Relaxed surfaces of ScZr4N4 (I4/m)

Miller indices refer to the conventional cell with roughly a = 7.3 Å, c = 4.6 Å. A slab's termination, or an adsorbate's site, needn't be the most stable one. Unless it was free, the lattice is the bulk crystal's, which may come from another functional.

A (310) slab (20 N, 5 Sc and 20 Zr atoms), relaxed in r2SCAN:
45
Lattice="4.5722 0 0 2.2861 11.4854 0 0 0 24.4056" pbc="T T F"
N 4.572 0.003 7.53
N 4.572 4.59 7.549
N 2.286 6.901 7.578
Zr 2.286 9.185 7.649
N 4.572 9.185 7.553
Sc 4.572 2.276 7.651
Zr 2.286 4.737 7.684
Zr 4.572 11.337 7.733
Zr 4.572 6.954 7.769
Zr 4.572 4.561 9.819
Zr 4.572 0.078 9.878
N 4.572 2.296 9.866
N 2.286 4.59 9.908
N 4.572 6.92 9.913
Sc 4.572 9.181 9.931
N 4.572 11.48 9.884
Zr 2.286 2.344 9.989
Zr 2.286 6.792 9.966
Zr 4.572 11.438 12.061
N 4.572 0.007 12.209
Zr 4.572 2.196 12.227
N 2.286 2.288 12.189
Sc 2.286 4.594 12.203
N 2.286 6.9 12.216
Zr 4.572 6.992 12.178
N 4.572 9.181 12.197
Zr 2.286 9.236 12.344
Zr 2.286 2.397 14.44
Zr 2.286 6.844 14.417
Sc 4.572 0.007 14.475
N 4.572 2.268 14.492
N 2.286 4.598 14.497
N 4.572 6.893 14.54
Zr 4.572 9.11 14.527
N 2.286 9.194 14.522
Zr 4.572 4.627 14.587
Zr 4.572 2.234 16.637
Zr 2.286 4.451 16.722
Zr 2.286 9.337 16.673
Zr 2.286 0.004 16.757
N 2.286 2.288 16.828
Sc 4.572 6.912 16.755
N 4.572 0.003 16.853
N 4.572 4.598 16.857
N 4.572 9.186 16.876

A (001) slab (20 N, 5 Sc and 20 Zr atoms), relaxed in r2SCAN:
45
Lattice="7.264 0 0 0 7.264 0 0 0 24.1443" pbc="T T F"
N 5.08 0.734 7.446
N 0.734 2.184 7.446
N 6.53 5.08 7.446
N 2.184 6.53 7.446
Sc 0 0 7.524
Zr 2.811 1.34 7.603
Zr 5.924 2.811 7.603
Zr 1.34 4.453 7.603
Zr 4.453 5.924 7.603
Zr 5.015 0.78 9.79
N 2.905 1.46 9.791
Zr 0.78 2.249 9.79
N 5.804 2.905 9.791
Sc 3.632 3.632 9.795
N 1.46 4.359 9.791
Zr 6.484 5.015 9.79
N 4.359 5.804 9.791
Zr 2.249 6.484 9.79
Sc 0 0 12.072
N 5.095 0.733 12.072
Zr 2.828 1.358 12.072
N 0.733 2.169 12.072
Zr 5.906 2.828 12.072
Zr 1.358 4.436 12.072
N 6.531 5.095 12.072
Zr 4.436 5.906 12.072
N 2.169 6.531 12.072
Sc 3.632 3.632 14.349
Zr 5.015 0.78 14.354
N 2.905 1.46 14.353
Zr 0.78 2.249 14.354
N 5.804 2.905 14.353
N 1.46 4.359 14.353
Zr 6.484 5.015 14.354
N 4.359 5.804 14.353
Zr 2.249 6.484 14.354
Zr 2.811 1.34 16.542
Zr 5.924 2.811 16.542
Zr 1.34 4.453 16.542
Zr 4.453 5.924 16.542
Sc 0 0 16.62
N 5.08 0.734 16.699
N 0.734 2.184 16.699
N 6.53 5.08 16.699
N 2.184 6.53 16.699

A (100) slab (24 N, 6 Sc and 24 Zr atoms), relaxed in r2SCAN:
54
Lattice="4.5722 0 0 0 14.528 0 0 0 25.896" pbc="T T F"
Sc 0 14.267 7.591
N 0 12.283 8.204
N 0 4.852 8.256
Zr 2.286 4.848 8.367
Zr 2.286 12.24 8.472
Zr 0 2.79 8.881
N 2.286 10.144 8.916
N 2.286 2.906 9.007
Zr 0 10.183 9.006
N 0 0.674 9.612
N 0 8.058 9.649
Zr 2.286 0.768 9.714
Zr 2.286 8.159 9.767
Zr 0 5.972 10.19
N 2.286 5.775 10.281
Zr 0 13.132 10.415
N 2.286 13.033 10.471
Sc 2.286 3.591 11.167
Sc 2.286 10.903 11.209
N 2.286 8.715 11.846
Zr 0 1.352 11.911
N 2.286 1.45 11.866
Zr 0 8.649 11.939
Zr 2.286 6.445 12.387
N 0 6.538 12.527
Zr 2.286 13.721 12.525
N 0 13.806 12.64
N 2.286 4.354 13.256
Zr 0 4.439 13.371
N 2.286 11.622 13.369
Zr 0 11.715 13.509
N 0 2.182 14.03
Zr 2.286 2.28 13.985
Zr 2.286 9.511 13.957
N 0 9.445 14.05
Sc 0 0.041 14.729
Sc 0 7.257 14.687
N 0 5.127 15.425
Zr 2.286 5.028 15.481
N 0 12.385 15.615
Zr 2.286 12.188 15.705
Zr 0 10.001 16.129
Zr 0 2.864 16.182
N 2.286 10.102 16.247
N 2.286 2.958 16.283
N 0 0.726 16.889
Zr 2.286 7.977 16.89
Zr 2.286 0.842 17.015
N 0 8.016 16.98
Zr 0 5.92 17.424
Zr 0 13.312 17.529
N 2.286 13.308 17.64
N 2.286 5.876 17.692
Sc 2.286 3.893 18.305

A (110) slab (24 N, 6 Sc and 24 Zr atoms), relaxed in r2SCAN:
54
Lattice="4.5722 0 0 0 10.2728 0 0 0 30.4093" pbc="T T F"
Sc 0 0.276 7.628
N 0 2.117 8.514
Zr 0 7.308 8.606
N 2.286 7.303 8.554
Zr 2.286 2.11 8.724
N 0 9.223 9.468
N 2.286 4.062 9.592
Zr 2.286 9.256 9.596
Zr 0 4.019 9.701
Zr 2.286 6.136 10.359
Zr 0 0.991 10.548
N 0 6.185 10.477
N 2.286 1.036 10.656
N 0 3.122 11.636
Zr 0 8.117 11.574
N 2.286 8.2 11.573
Zr 2.286 2.971 11.664
Sc 0 5.156 12.625
Sc 2.286 10.265 12.617
N 0 7.186 13.642
N 2.286 2.044 13.682
Zr 0 2.167 13.687
Zr 2.286 7.306 13.66
N 0 4.123 14.685
N 2.286 9.238 14.68
Zr 2.286 4.113 14.812
Zr 0 9.224 14.808
Zr 2.286 1.024 15.597
Zr 0 6.185 15.602
N 0 1.014 15.724
N 2.286 6.171 15.73
Zr 0 2.969 16.723
N 2.286 3.093 16.727
Zr 2.286 8.104 16.749
N 0 8.223 16.768
Sc 2.286 5.145 17.792
Sc 0 10.254 17.785
Zr 2.286 2.166 18.746
N 0 2.014 18.774
N 2.286 7.209 18.837
Zr 0 7.293 18.835
N 2.286 4.1 19.754
Zr 0 4.145 19.861
N 0 9.224 19.932
Zr 2.286 9.273 20.05
Zr 0 1.117 20.708
N 2.286 1.075 20.818
Zr 2.286 6.154 20.814
N 0 6.186 20.941
Zr 2.286 3.026 21.685
Zr 0 8.101 21.803
N 0 3.019 21.895
N 2.286 8.106 21.856
Sc 0 4.86 22.781
